Relaxed crystal structures

CrTiTaO6 (P-421m), relaxed in r2SCAN+U:
{"group": "P-42_1m", "cell": {"a": 4.634, "c": 9.004}, "sites": [["Cr", "2c", 0, 0.5, 0.084], ["Ti", "2c", 0, 0.5, 0.4151], ["Ta", "2c", 0, 0.5, 0.7577], ["O", "4e", 0.3016, 0.8016, 0.0861], ["O", "4e", 0.3039, 0.8039, 0.4184], ["O", "4e", 0.3051, 0.8051, 0.7456]]}

Li3Mn3Ti2O10 (P-1), relaxed in r2SCAN+U:
{"group": "P-1", "cell": {"a": 5.108, "b": 5.093, "c": 7.834, "alpha": 75.39, "beta": 73.88, "gamma": 78.7}, "sites": [["Mn", "1a", 0, 0, 0], ["Li", "2i", 0.4992, 0.7225, 0.1151], ["Li", "1h", 0.5, 0.5, 0.5], ["Mn", "2i", 0.0186, 0.1944, 0.5964], ["Ti", "2i", 0.0263, 0.4008, 0.1991], ["O", "2i", 0.1823, 0.8275, 0.5741], ["O", "2i", 0.2056, 0.639, 0.9699], ["O", "2i", 0.2293, 0.0671, 0.1325], ["O", "2i", 0.2307, 0.4866, 0.3413], ["O", "2i", 0.2251, 0.274, 0.7419]]}

La2NiTiO6 (P21/m), relaxed in r2SCAN+U:
{"group": "P2_1/m", "cell": {"a": 5.614, "b": 7.849, "c": 5.562, "beta": 89.58}, "sites": [["La", "2e", 0.03, 0.25, 0.9998], ["La", "2e", 0.55, 0.25, 0.5097], ["Ni", "2c", 0, 0, 0.5], ["Ti", "2b", 0.5, 0, 0], ["O", "2e", 0.4857, 0.25, 0.0766], ["O", "2e", 0.9732, 0.25, 0.4152], ["O", "4f", 0.299, 0.0415, 0.7242], ["O", "4f", 0.7787, 0.0403, 0.7988]]}

Li4Ni3Ti3Nb2O16 (P1), relaxed in r2SCAN+U:
{"group": "P1", "cell": {"a": 5.98, "b": 5.981, "c": 8.42, "alpha": 90.42, "beta": 89.5, "gamma": 90.29}, "sites": [["Li", "1a", 0, 0.75, 0.125], ["Li", "1a", 0.5149, 0.7613, 0.386], ["Li", "1a", 0.5033, 0.2642, 0.6253], ["Li", "1a", 0.0132, 0.2646, 0.877], ["Ni", "1a", 0.5108, 0.013, -0.0014], ["Ni", "1a", 0.2599, 0.2577, 0.2557], ["Ni", "1a", 0.0111, 0.0082, 0.5066], ["Ti", "1a", 0.0272, 0.5023, 0.4982], ["Ti", "1a", 0.2568, 0.7804, 0.7462], ["Ti", "1a", 0.7587, 0.7589, 0.7445], ["Nb", "1a", 0.4921, 0.5192, 0.0151], ["Nb", "1a", 0.7691, 0.2272, 0.2549], ["O", "1a", -0.0001, 0.4903, 0.2703], ["O", "1a", 0.0046, 0.0221, 0.2569], ["O", "1a", 0.2723, 0.7524, 0.9867], ["O", "1a", 0.7356, 0.7501, 0.9839], ["O", "1a", 0.5088, 0.9772, 0.7534], ["O", "1a", 0.5078, 0.5406, 0.7653], ["O", "1a", 0.7771, 0.2721, 0.4875], ["O", "1a", 0.229, 0.2696, 0.4987], ["O", "1a", 0.0092, 0.5414, 0.7384], ["O", "1a", 0.0099, 0.9779, 0.7533], ["O", "1a", 0.2887, 0.2699, 0.0057], ["O", "1a", 0.7442, 0.2777, 0.0194], ["O", "1a", 0.5168, 0.0332, 0.2469], ["O", "1a", 0.5186, 0.4989, 0.2416], ["O", "1a", 0.2416, 0.7483, 0.5207], ["O", "1a", 0.7828, 0.7491, 0.5224]]}
